Relaxed structures from a DFT study of Cl on O's site in amorphous In-Zn oxide (In:Zn = 1:1)

They can include metastable forms and reference structures, such as a clean host or a free molecule. Learned potentials proposed many of the starting structures, and made any amorphous part.

A periodic cell (ClIn36O89Zn36, charge +1), relaxed in r2SCAN:
162
Lattice="12.7925 0 0 0 12.7925 0 0 0 12.7925" pbc="T T T"
O 3.934 9.55 0.017
Zn 9.102 9.709 0.146
O 2.932 3.977 0.369
O 8.495 5.98 0.442
In 12.561 0.954 0.587
O 1.799 1.422 0.605
Zn 4.823 3.421 0.638
O 11.349 6.416 0.634
In 5.841 12.757 0.736
O 11.937 3.122 0.828
In 6.641 6.886 0.766
In 0.121 8.048 0.757
O 8.665 2.733 0.87
O 7.385 8.959 0.925
O 3.867 12.269 0.885
O 10.579 0.714 1.211
O 1.375 6.482 1.222
O 7.765 0.107 1.311
O 1.441 10.263 1.301
Zn 12.556 4.995 1.365
Zn 9.75 6.16 1.962
In 3.34 9.727 2.011
O 9.541 10.172 1.953
Zn 7.412 1.977 2.182
In 10.373 2.72 2.199
Zn 2.336 3.522 2.233
In 2.498 0.214 2.264
O 5.842 3.155 2.361
O 0.457 12.661 2.407
In 9.557 12.181 2.464
O 12.262 8.705 2.559
O 6.06 6.809 2.74
O 0.79 4.5 2.907
O 10.19 4.636 3.028
O 8.977 7.609 2.98
Zn 10.487 8.83 3.043
In 7.639 9.473 2.997
O 5.448 9.867 2.961
In 0.238 10.58 3.016
Zn 2.118 6.34 3.078
O 5.828 0.345 3.193
O 3.204 8.001 3.154
O 2.891 1.96 3.288
O 8.842 1.362 3.434
O 3.51 4.797 3.403
In 5.603 5.024 3.572
O 3.003 11.392 3.636
O 11.266 11.715 3.8
O 11.603 2.15 3.941
Zn 4.939 11.543 3.857
In 4.837 2.022 4.007
O 8.329 11.355 4.033
Zn 12.5 0.468 4.114
In 4.982 8.174 4.327
Zn 7.396 0.202 4.437
Zn 0.089 3.598 4.426
Zn 10.111 4.875 4.912
Zn 8.875 7.559 4.92
O 0.843 9.776 4.896
Zn 9.926 1.788 4.968
O 7.187 8.583 4.993
O 10.26 9.13 4.999
O 5.708 3.582 5.112
O 1.647 6.316 5.17
O 4.928 6.3 5.343
In 10.022 11.197 5.417
In 3.153 4.854 5.494
O 0.963 0.085 5.62
O 4.156 0.827 5.605
O 1.645 3.336 5.686
In 2.327 11.143 5.749
Zn 2.354 1.512 5.758
O 9.146 3.342 5.817
O 3.68 9.322 5.755
O 11.808 4.343 5.932
Zn 11.999 9.169 5.854
Cl 5.96 11.077 5.92
O 9.621 6.315 6.041
In 1.885 8.151 6.121
O 7.217 1.039 6.168
O 10.325 0.461 6.32
Zn 0.251 5.724 6.466
In 7.145 3.165 6.624
O 12.485 7.577 6.895
O 11.637 10.866 6.916
Zn 12.254 0.123 7.023
In 7.633 9.256 7.028
O 8.691 11.038 7.064
In 5.337 0.329 7.29
In 10.6 3.238 7.388
In 5.44 6.183 7.381
O 3.804 4.699 7.472
O 1.752 9.875 7.509
Zn 0.948 3.147 7.584
O 7.173 4.998 7.609
In 8.582 0.314 7.659
O 3.142 7.416 7.712
O 3.709 11.708 7.7
O 2.387 1.774 7.805
In 10.629 6.919 7.751
O 5.978 8.27 7.76
In 3.922 9.431 7.939
O 9.457 8.619 8.034
O 12.175 2.04 8.072
O 5.732 2.325 8.088
O 0.95 5.028 8.281
Zn 10.207 10.57 8.316
Zn 0.22 10.456 8.426
O 8.879 2.426 8.458
O 10.448 4.937 8.559
In 3.838 2.947 8.666
O 0.507 12.396 8.696
O 6.792 12.735 8.88
In 2.54 0.015 9.063
In 2.814 5.943 9.135
In 8.399 4.778 9.303
O 9.694 12.35 9.372
O 5.086 6.26 9.495
Zn 12.368 5.296 9.666
O 11.568 10.204 9.686
O 7.529 9.696 9.763
O 11.351 6.937 9.916
In 6.254 7.988 9.925
In 12.588 1.024 10.039
O 4.215 1.101 9.965
Zn 9.078 8.557 9.961
O 4.394 9.315 9.967
Zn 9.48 1.536 10.071
In 6.23 1.693 10.205
O 8.182 6.74 10.17
O 3.452 4.156 10.312
O 6.885 3.731 10.511
In 7.74 11.641 10.503
O 1.661 1.714 10.585
Zn 11.92 8.589 10.655
Zn 5.267 4.944 10.877
O 2.489 6.77 11.046
Zn 10.925 11.49 11.041
O 2.573 11.784 11.013
O 11.027 1.754 11.134
O 7.941 1.004 11.169
O 9.639 4.421 11.213
Zn 4.213 10.836 11.185
O 0.193 4.432 11.25
Zn 1.864 3.47 11.395
Zn 3.675 8.132 11.502
In 9.975 6.471 11.699
O 10.021 8.577 11.667
Zn 11.329 3.564 11.8
O 0.482 9.071 11.837
O 6.014 11.391 11.849
O 12.551 12.291 11.798
In 3.206 0.868 11.948
O 5.671 7.743 11.924
O 9.268 11.435 11.997
Zn 1.161 10.869 12.175
O 5.183 1.724 12.45
In 7.861 4.099 12.401
Zn 2.384 5.733 12.597
Zn 9.056 0.717 12.727
O 5.89 4.942 12.753
Zn 5.903 9.608 12.753

A periodic cell (ClIn36O89Zn36, charge +1), relaxed in HSE06:
162
Lattice="12.7925 0 0 0 12.7925 0 0 0 12.7925" pbc="T T T"
O 3.941 9.534 0.022
Zn 9.08 9.71 0.143
O 2.92 3.969 0.369
O 8.471 5.971 0.437
In 12.546 0.944 0.609
O 1.783 1.364 0.572
Zn 4.82 3.423 0.625
O 11.311 6.349 0.631
In 12.788 7.921 0.719
In 5.866 12.786 0.652
O 11.905 3.089 0.836
In 6.624 6.875 0.757
O 8.639 2.735 0.884
O 7.368 8.937 0.933
O 3.921 12.318 0.86
O 10.56 0.702 1.217
O 1.336 6.463 1.23
O 7.745 0.105 1.319
Zn 12.54 4.928 1.39
O 1.58 10.554 1.358
Zn 9.699 6.126 1.974
In 3.36 9.717 2.013
O 9.49 10.199 1.951
In 2.482 0.15 2.218
Zn 7.388 1.969 2.201
In 10.345 2.7 2.21
Zn 2.343 3.497 2.251
O 5.817 3.161 2.353
O 12.251 8.824 2.43
O 0.431 12.729 2.445
In 9.543 12.191 2.485
O 6.059 6.774 2.729
O 0.797 4.48 2.923
O 10.177 4.614 3.037
O 9.014 7.631 2.963
Zn 10.497 8.892 3.026
In 7.639 9.469 2.992
O 5.451 9.849 2.97
In 0.251 10.632 2.991
Zn 2.119 6.33 3.075
O 3.222 7.991 3.125
O 5.858 0.376 3.236
O 2.916 1.908 3.231
O 8.842 1.362 3.439
O 3.506 4.789 3.433
In 5.594 5.008 3.573
O 3.042 11.417 3.671
Zn 4.973 11.553 3.828
O 11.257 11.712 3.8
In 4.821 2.023 4.005
O 11.582 2.161 3.957
O 8.335 11.352 4.048
Zn 12.48 0.481 4.147
In 4.98 8.162 4.32
Zn 0.085 3.59 4.447
Zn 7.401 0.195 4.465
Zn 10.114 4.858 4.932
Zn 8.915 7.576 4.896
O 0.848 9.775 4.853
Zn 9.915 1.785 4.985
O 7.203 8.582 4.981
O 10.288 9.145 4.98
O 5.758 3.568 5.082
O 1.651 6.333 5.185
O 4.934 6.304 5.347
In 10.026 11.196 5.42
In 3.14 4.868 5.505
O 0.964 0.075 5.638
O 4.177 0.903 5.653
O 1.658 3.338 5.693
In 2.321 11.127 5.722
Zn 2.353 1.5 5.795
O 9.155 3.335 5.849
Zn 12.019 9.181 5.844
O 3.679 9.3 5.754
Cl 5.946 11.077 5.927
O 11.816 4.344 5.962
O 9.634 6.329 6.03
In 1.888 8.154 6.138
O 7.235 1.035 6.194
O 10.323 0.44 6.32
Zn 0.252 5.737 6.484
In 7.147 3.156 6.62
O 12.47 7.583 6.899
O 11.635 10.861 6.918
Zn 12.254 0.131 7.041
In 7.632 9.252 6.999
O 8.688 11.024 7.055
In 5.348 0.328 7.297
In 10.599 3.252 7.418
In 5.468 6.176 7.37
O 3.821 4.709 7.46
O 1.748 9.888 7.478
Zn 0.939 3.159 7.589
O 7.174 4.979 7.61
In 8.589 0.302 7.661
In 10.618 6.921 7.748
O 3.115 7.438 7.737
O 3.714 11.711 7.701
O 2.379 1.792 7.829
O 5.996 8.266 7.751
In 3.914 9.437 7.929
O 9.44 8.609 8.033
O 12.169 2.05 8.081
O 5.74 2.326 8.092
O 0.964 5.042 8.297
Zn 10.207 10.553 8.309
Zn 0.22 10.479 8.417
O 8.897 2.404 8.461
In 3.851 2.949 8.645
O 10.416 4.958 8.559
O 0.518 12.41 8.712
O 6.797 12.735 8.877
In 2.553 0.022 9.058
In 2.839 5.946 9.132
In 8.391 4.778 9.303
O 9.676 12.326 9.367
O 5.102 6.265 9.473
Zn 12.409 5.34 9.697
O 11.573 10.2 9.688
O 7.531 9.68 9.807
O 4.223 1.1 9.947
O 11.354 6.947 9.931
In 6.249 7.995 9.91
O 4.394 9.314 9.949
Zn 9.073 8.537 9.966
In 12.614 1.032 10.053
Zn 9.476 1.511 10.075
In 6.233 1.693 10.191
O 8.178 6.727 10.17
O 3.466 4.156 10.282
O 6.903 3.722 10.507
In 7.738 11.635 10.487
O 1.677 1.715 10.579
Zn 11.915 8.609 10.683
Zn 5.283 4.938 10.852
O 2.507 6.753 11.048
Zn 10.92 11.495 11.037
O 2.578 11.79 11.001
O 11.038 1.756 11.103
O 7.927 0.989 11.168
O 9.631 4.42 11.223
Zn 4.204 10.825 11.187
O 0.2 4.434 11.27
Zn 1.877 3.467 11.379
Zn 3.694 8.124 11.487
In 9.939 6.458 11.689
O 10.017 8.552 11.687
Zn 11.328 3.554 11.796
O 6.019 11.379 11.828
O 12.535 12.304 11.807
In 3.211 0.864 11.935
O 5.681 7.735 11.907
O 0.442 9.088 11.933
O 9.255 11.426 11.982
Zn 1.16 10.896 12.212
O 5.189 1.742 12.399
In 7.857 4.089 12.402
Zn 2.357 5.728 12.607
Zn 9.036 0.694 12.736
O 5.895 4.939 12.732
Zn 5.911 9.599 12.732

A periodic cell (ClIn36O89Zn36, charge -1), relaxed in r2SCAN:
162
Lattice="12.7925 0 0 0 12.7925 0 0 0 12.7925" pbc="T T T"
Zn 9.17 9.741 0.101
O 2.901 3.986 0.339
O 11.68 6.359 0.378
In 12.596 0.933 0.629
O 1.85 1.35 0.617
O 8.434 5.979 0.577
Zn 4.799 3.426 0.746
In 6.535 6.939 0.733
In 0.218 8.071 0.721
O 11.956 3.085 0.835
O 7.39 8.981 0.786
In 5.814 12.687 0.848
O 8.677 2.757 0.875
O 3.889 12.02 1.141
O 10.596 0.708 1.231
O 1.649 6.709 1.249
O 7.779 0.108 1.315
O 1.382 10.265 1.258
Zn 12.21 5.038 1.661
In 3.373 9.916 1.847
O 9.565 10.147 1.94
Zn 7.421 1.979 2.173
In 10.381 2.685 2.207
In 2.511 0.259 2.33
Zn 2.35 3.671 2.254
O 5.894 3.178 2.424
O 0.478 12.652 2.445
Zn 8.925 5.872 2.47
O 12.143 8.707 2.47
In 9.582 12.156 2.453
O 5.795 6.959 2.635
In 7.638 9.549 2.821
O 0.781 4.598 2.916
O 10.462 4.708 2.898
In 0.197 10.529 2.997
Zn 2.172 6.459 3.093
O 8.739 7.754 3.14
O 3.027 8.282 3.106
O 5.543 9.9 3.089
O 5.819 0.35 3.207
Zn 10.418 8.705 3.182
O 2.903 2.059 3.252
O 3.601 4.921 3.346
O 8.866 1.37 3.428
In 5.824 5.106 3.634
O 2.982 11.462 3.724
O 11.267 11.748 3.801
O 11.629 2.162 3.946
In 4.838 2.064 3.993
O 8.331 11.339 4.016
Zn 4.902 11.576 3.964
Zn 12.513 0.466 4.139
O 7.867 5.318 4.057
In 4.758 8.202 4.189
Zn 7.406 0.187 4.401
Zn 0.103 3.631 4.422
Zn 10.032 4.894 4.865
O 0.82 9.796 4.9
Zn 9.95 1.78 4.966
Zn 8.239 7.069 4.964
O 10.322 9.196 5.059
O 5.47 3.63 5.219
O 1.744 6.359 5.173
O 4.971 6.43 5.322
In 3.263 4.841 5.431
In 10.049 11.213 5.432
O 4.15 0.797 5.556
O 1.693 3.365 5.645
O 0.95 0.138 5.668
In 2.27 11.166 5.749
Zn 2.373 1.532 5.779
O 9.163 3.332 5.805
O 3.657 9.361 5.761
O 11.817 4.366 5.918
O 9.78 6.449 5.95
Zn 12.016 9.211 5.905
Cl 6.016 11.007 5.938
O 7.211 1.058 6.114
In 1.876 8.185 6.2
O 10.328 0.467 6.327
Zn 0.271 5.759 6.393
In 7.127 3.232 6.521
In 7.898 8.971 6.681
O 12.56 7.611 6.912
O 11.67 10.926 6.981
Zn 12.259 0.163 7.09
O 8.697 10.958 7.059
In 5.352 0.328 7.231
In 10.583 3.271 7.369
In 5.455 6.282 7.355
Zn 0.974 3.231 7.535
O 3.813 4.763 7.453
O 1.767 9.966 7.542
In 8.567 0.259 7.607
O 7.184 5.039 7.573
In 10.662 6.956 7.742
O 3.191 7.491 7.738
O 2.415 1.842 7.806
O 6.084 8.357 7.788
O 3.746 11.775 7.753
In 4.014 9.505 7.906
O 12.192 2.119 8.037
O 5.757 2.341 8.011
O 0.953 5.091 8.238
O 9.467 8.619 8.202
Zn 10.21 10.544 8.342
O 8.867 2.388 8.426
O 10.386 4.953 8.543
Zn 0.249 10.571 8.495
In 3.89 3.007 8.645
O 0.489 12.531 8.795
O 6.802 12.707 8.839
In 2.55 0.093 9.095
In 2.81 5.971 9.097
In 8.378 4.832 9.309
O 9.629 12.31 9.363
O 5.093 6.239 9.452
Zn 12.306 5.236 9.624
O 11.592 10.237 9.727
O 11.402 6.912 9.89
In 6.263 7.956 9.883
O 4.409 9.338 9.941
O 4.305 1.201 9.991
Zn 9.478 1.508 10.012
In 12.645 1.351 10.057
In 6.327 1.717 10.051
Zn 9.054 8.516 10.081
O 3.452 4.192 10.292
O 8.146 6.718 10.252
O 6.883 3.753 10.499
O 7.482 9.609 10.479
In 7.763 11.685 10.539
O 1.798 1.711 10.581
Zn 11.958 8.572 10.634
O 0.058 3.845 10.807
Zn 5.246 4.982 10.894
O 2.465 6.739 11.028
Zn 10.989 11.608 11.012
O 2.618 11.838 11.035
O 7.934 1.045 11.164
O 10.938 1.659 11.173
Zn 4.227 10.856 11.151
O 9.629 4.462 11.277
Zn 1.892 3.513 11.38
Zn 3.618 8.152 11.457
O 10.118 8.539 11.721
O 5.588 7.629 11.845
O 0.576 9.077 11.758
O 5.978 11.544 11.827
O 12.601 12.354 11.813
Zn 11.242 3.503 11.866
In 10.029 6.462 11.885
In 3.252 0.894 11.951
O 9.341 11.505 12.012
Zn 1.13 10.902 12.135
Zn 6.087 9.601 12.349
In 7.834 4.12 12.413
Zn 9.084 0.718 12.715
O 5.066 1.661 12.72
Zn 2.47 5.795 12.66
O 4.04 9.55 12.71
O 5.859 4.908 12.766

A periodic cell (ClIn36O89Zn36, charge -1), relaxed in HSE06:
162
Lattice="12.7925 0 0 0 12.7925 0 0 0 12.7925" pbc="T T T"
Zn 9.114 9.726 0.091
O 2.878 3.963 0.333
O 1.854 1.126 0.544
O 11.544 6.335 0.49
In 12.571 0.929 0.648
O 8.378 5.947 0.603
In 6.498 6.915 0.724
In 0.085 7.952 0.72
In 5.828 12.682 0.721
Zn 4.779 3.439 0.771
O 7.351 8.962 0.783
O 8.596 2.696 0.899
O 11.915 3.026 0.861
O 10.561 0.66 1.197
O 1.636 6.755 1.242
O 7.741 0.033 1.327
O 1.558 10.612 1.335
O 4.177 11.842 1.554
Zn 12.133 4.948 1.71
In 3.416 9.804 1.792
O 9.54 10.154 1.918
Zn 7.349 1.901 2.24
In 10.32 2.626 2.206
In 2.5 0.132 2.277
Zn 2.341 3.65 2.271
O 5.878 3.222 2.424
O 12.179 8.838 2.402
Zn 8.919 5.864 2.49
In 9.584 12.142 2.475
O 0.435 12.743 2.479
O 5.786 6.918 2.623
In 7.661 9.517 2.819
O 0.771 4.594 2.918
O 10.419 4.643 2.905
In 0.251 10.602 3.003
O 2.933 1.99 3.121
Zn 2.173 6.44 3.082
O 8.796 7.756 3.114
O 3.071 8.261 3.088
Zn 10.453 8.764 3.149
O 5.606 9.818 3.13
O 5.917 0.48 3.283
O 8.886 1.345 3.426
O 3.589 4.906 3.368
In 5.847 5.103 3.649
Zn 4.913 11.607 3.67
O 11.27 11.741 3.808
O 2.979 11.567 3.87
In 4.797 2.102 3.987
O 11.6 2.174 3.953
O 8.361 11.311 4.025
O 7.878 5.345 4.092
Zn 12.491 0.488 4.177
In 4.776 8.194 4.216
Zn 0.092 3.62 4.434
Zn 7.415 0.127 4.475
Zn 10.011 4.859 4.888
O 0.845 9.799 4.88
Zn 9.94 1.773 4.984
Zn 8.308 7.113 4.962
O 10.359 9.2 5.028
O 5.514 3.646 5.206
O 1.743 6.365 5.175
O 4.979 6.431 5.331
In 3.25 4.856 5.431
In 10.055 11.193 5.434
O 4.167 0.975 5.635
O 1.699 3.366 5.644
O 0.93 0.136 5.697
Zn 2.346 1.518 5.804
O 3.664 9.309 5.767
Cl 5.974 11.048 5.846
In 2.284 11.154 5.771
O 9.18 3.314 5.859
O 9.843 6.449 5.929
Zn 12.044 9.205 5.868
O 11.836 4.331 5.968
O 7.266 1.064 6.154
In 1.88 8.175 6.208
O 10.338 0.441 6.322
Zn 0.27 5.756 6.402
In 7.136 3.237 6.507
In 7.846 9.014 6.665
O 12.571 7.613 6.9
O 11.666 10.9 6.983
Zn 12.252 0.151 7.082
O 8.688 10.975 7.052
In 5.394 0.321 7.178
In 5.494 6.263 7.344
In 10.592 3.276 7.429
O 3.835 4.778 7.427
Zn 0.936 3.211 7.541
O 1.788 9.96 7.526
In 8.606 0.27 7.62
O 7.199 5.02 7.594
In 10.653 6.982 7.723
O 3.784 11.77 7.732
O 2.397 1.853 7.827
O 3.157 7.491 7.759
O 6.072 8.348 7.787
In 4.03 9.471 7.878
O 5.776 2.348 7.989
O 12.177 2.081 8.084
O 0.97 5.076 8.249
O 9.433 8.623 8.183
Zn 10.205 10.52 8.324
O 8.894 2.358 8.465
Zn 0.244 10.528 8.462
In 3.907 3.015 8.569
O 10.371 4.977 8.559
O 0.558 12.466 8.755
O 6.811 12.707 8.821
In 2.597 0.095 9.034
In 2.832 5.963 9.088
In 8.391 4.839 9.33
O 5.113 6.24 9.433
O 9.639 12.303 9.373
Zn 12.365 5.376 9.633
O 11.594 10.231 9.722
O 11.392 7.01 9.815
In 6.27 7.95 9.873
O 4.412 9.339 9.905
O 4.31 1.255 9.953
In 6.367 1.728 9.968
In 12.633 1.119 10.061
Zn 9.495 1.49 10.068
Zn 9.068 8.479 10.068
O 3.481 4.177 10.235
O 8.133 6.709 10.273
O 1.696 1.816 10.54
O 6.913 3.733 10.496
O 7.491 9.594 10.454
In 7.752 11.666 10.494
Zn 11.956 8.598 10.676
Zn 5.263 4.956 10.858
O 2.477 6.72 11.016
Zn 10.945 11.533 11.033
O 2.635 11.926 11.016
O 11.025 1.776 11.103
O 0.126 4.336 11.098
Zn 4.198 10.869 11.076
O 7.907 1.018 11.157
Zn 1.866 3.614 11.284
O 9.617 4.473 11.324
Zn 3.635 8.136 11.401
O 10.098 8.506 11.742
In 3.209 1.06 11.821
Zn 11.325 3.568 11.848
O 5.585 7.634 11.834
O 5.956 11.524 11.757
O 12.551 12.362 11.788
In 9.939 6.454 11.944
O 0.489 9.14 11.906
O 9.289 11.476 11.989
Zn 1.149 10.966 12.196
Zn 6.071 9.592 12.323
In 7.819 4.081 12.436
O 4.004 9.572 12.636
Zn 9.003 0.679 12.747
O 4.987 1.635 12.747
O 5.852 4.888 12.73
Zn 2.394 5.774 12.66

A periodic cell (In36O90Zn36), relaxed in r2SCAN:
162
Lattice="12.7925 0 0 0 12.7925 0 0 0 12.7925" pbc="T T T"
O 3.872 9.579 0.089
Zn 5.834 9.645 0.058
Zn 9.152 9.704 0.168
O 2.898 4.055 0.364
O 11.742 6.358 0.398
In 12.527 0.956 0.536
O 8.478 5.971 0.508
In 5.87 0.064 0.62
O 1.763 1.462 0.559
Zn 4.807 3.465 0.641
In 6.598 6.936 0.743
In 0.2 8.061 0.712
O 11.887 3.081 0.832
O 3.893 12.434 0.776
O 8.632 2.8 0.91
O 7.401 8.994 0.87
O 10.551 0.678 1.209
O 7.759 0.128 1.307
O 2.026 7.156 1.289
O 1.311 10.236 1.264
Zn 12.133 4.965 1.658
In 3.048 9.325 1.978
O 9.596 10.118 2.001
In 2.44 0.158 2.157
Zn 7.392 2.005 2.19
In 10.338 2.644 2.205
Zn 2.322 3.532 2.227
O 0.4 12.644 2.342
O 5.763 3.062 2.364
Zn 8.941 5.738 2.389
O 12.192 8.641 2.511
In 9.532 12.133 2.461
O 5.734 6.894 2.605
O 0.817 4.661 2.847
O 10.482 4.66 2.927
O 5.534 9.815 2.944
O 8.834 7.607 3.006
In 7.693 9.453 2.978
In 0.08 10.556 2.974
Zn 2.171 6.299 3.121
O 5.802 0.297 3.195
Zn 10.454 8.583 3.183
O 2.788 1.904 3.265
O 8.836 1.346 3.438
O 3.56 4.784 3.362
O 2.955 11.315 3.461
Zn 4.865 11.471 3.543
In 5.735 5.004 3.568
O 3.049 8.086 3.639
O 11.236 11.785 3.801
O 11.632 2.193 3.942
O 7.788 5.138 3.9
In 4.737 1.932 3.972
Zn 12.524 0.502 4.064
O 8.277 11.322 4.05
In 5.067 8.199 4.326
Zn 7.367 0.172 4.388
Zn 0.092 3.711 4.411
Zn 8.163 6.908 4.761
O 0.889 9.816 4.829
Zn 10.009 4.855 4.886
Zn 9.96 1.757 4.961
O 7.119 8.57 5.018
O 10.364 9.164 5.035
O 5.4 3.479 5.196
O 1.726 6.275 5.217
O 4.999 6.308 5.34
In 10.025 11.166 5.413
O 4.057 0.503 5.524
In 3.275 4.793 5.469
O 0.955 0.098 5.575
O 1.667 3.343 5.629
In 2.421 11.242 5.612
Zn 2.341 1.514 5.704
O 9.129 3.28 5.824
In 2.152 8.239 5.803
O 3.954 9.598 5.757
O 11.795 4.418 5.918
O 9.538 6.385 5.946
Zn 12.097 9.182 5.87
O 7.116 0.947 6.126
O 10.304 0.431 6.311
In 7.075 3.211 6.511
Zn 0.304 5.802 6.475
O 12.467 7.598 6.926
O 11.647 10.902 6.929
Zn 12.269 0.118 7.007
In 7.76 9.125 6.951
O 8.579 11.022 6.994
In 5.338 0.356 7.27
In 10.6 3.251 7.374
In 5.423 6.261 7.392
O 1.839 9.983 7.372
Zn 0.983 3.186 7.539
O 3.795 4.746 7.497
In 8.569 0.3 7.628
O 7.141 5.011 7.571
In 10.6 6.933 7.619
O 3.212 7.491 7.601
O 2.453 1.786 7.732
O 6.038 8.339 7.784
O 3.926 11.705 7.834
In 3.949 9.496 7.94
O 12.207 2.065 8.019
O 5.735 2.34 8.027
O 9.479 8.634 8.086
O 0.967 5.059 8.259
Zn 10.214 10.556 8.306
O 8.912 2.358 8.44
Zn 0.288 10.481 8.358
O 10.377 4.967 8.498
In 3.848 2.984 8.672
O 0.551 12.439 8.685
O 6.809 12.741 8.86
In 2.588 0.033 9.036
In 2.804 6.015 9.09
In 8.378 4.856 9.284
O 9.669 12.279 9.342
O 5.062 6.322 9.491
Zn 12.313 5.315 9.603
O 11.641 10.199 9.647
O 4.253 1.144 9.93
O 11.304 6.93 9.895
O 7.59 9.66 9.915
In 12.646 1.127 10.012
Zn 9.499 1.486 10.044
In 6.242 8.04 9.964
Zn 9.115 8.468 10.021
O 4.357 9.335 9.99
In 6.268 1.723 10.158
O 8.101 6.746 10.21
O 3.468 4.199 10.303
O 1.74 1.766 10.515
O 6.896 3.763 10.467
In 7.755 11.624 10.499
Zn 11.973 8.556 10.591
Zn 5.257 4.984 10.856
O 0.103 4.159 10.973
O 2.473 6.75 11.048
Zn 10.965 11.482 10.986
O 2.588 11.82 10.988
O 11.019 1.694 11.136
O 7.946 0.99 11.166
O 9.644 4.468 11.237
Zn 4.216 10.872 11.191
Zn 1.869 3.571 11.369
Zn 3.604 8.182 11.503
O 10.089 8.55 11.719
O 0.562 9.055 11.745
Zn 11.293 3.536 11.809
O 6.01 11.399 11.842
O 12.576 12.309 11.751
In 3.212 0.945 11.903
In 10.087 6.461 11.858
O 5.585 7.784 11.941
O 9.32 11.436 11.995
Zn 1.151 10.87 12.094
O 5.222 1.829 12.365
In 7.851 4.122 12.369
Zn 9.079 0.641 12.699
O 5.887 4.961 12.73
Zn 2.516 5.881 12.744
